Computed properties of Lu4N2TeSSe (Cm)

Lu4N2TeSSe was built from Y4N2S2Se (C2/m; itself a constructed crystal) by replacing Y by Lu, then replacing 50% of the S by Te in an ordered pattern.

How was it computed?
We optimised the atoms and lattice with plane-wave r2SCAN in our DFT code, keeping the symmetry. We then ran the hybrid HSE06 (our DFT code) on the result. For comparison we relaxed it with PBEsol (our DFT code).

Computing times, on virtual CPUs of a shared AMD EPYC server
Method | k-points | One run
r2SCAN (our DFT code) | 8×8×8 | 4.6 min on 2 CPUs
PBEsol (our DFT code) | 8×8×8 | 4.8 min on 1 CPU
r2SCAN+D3(BJ) (our DFT code) | 8×8×8 | 2.2 min on 2 CPUs
TASK (VASP) | 8×8×8 | not given
SCAN0 (VASP) | 4×4×4 | not given
HSE06 (our DFT code) | 4×4×4 | 2.2 min on 2 CPUs
One run is the wall time to compute the 9-atom cell from scratch, at fixed geometry with those k-points, plus any analysis of its bands, orbitals and charges, which differs between methods.

Spin-orbit coupling is left out of the properties listed below, though the crystal holds Te. The formation energy's elemental references include the S8 molecule.

Where are the atoms?
The crystal is monoclinic (Cm). Its primitive cell in extended XYZ format, in Å:
9
Lattice="0 -3.8535 0 -6.5651 1.9268 0.0608 -0.1982 1.9268 -7.7464" pbc="T T T"
N -6.125 0 -2.775
N -0.535 0 -4.954
Te -2.923 -1.927 -1.817
S -3.835 1.927 -5.986
Se -0.273 1.927 -7.706
Lu -5.842 0 -4.939
Lu -0.752 0 -2.817
Lu -2.011 0 -6.461
Lu -4.955 0 -1.035

What is known of its stability?
At 0 K, r2SCAN finds no imaginary vibration at the zone centre. Its r2SCAN energy of mixing from Lu4N2S2Se and Lu4N2Te2Se in the C2/m structure is +24 meV/atom.

What does the calculation predict?
Property | r2SCAN | HSE06 | PBEsol
Band gap (eV) | 1.45 | 1.89 | 0.90
Formation energy (eV/atom) | −1.972 | n/a | −1.742
Volume per atom (Å³) | 21.78 | n/a | 21.12
Mean static permittivity | 15.8 | n/a | n/a

In r2SCAN the gap is indirect; the conduction edge is mainly Lu d. SCAN0 typically makes a semiconductor's gap 0.7 eV too wide. The hybrid SCAN0 in the program VASP disagrees on the band gap, giving 2.80 eV.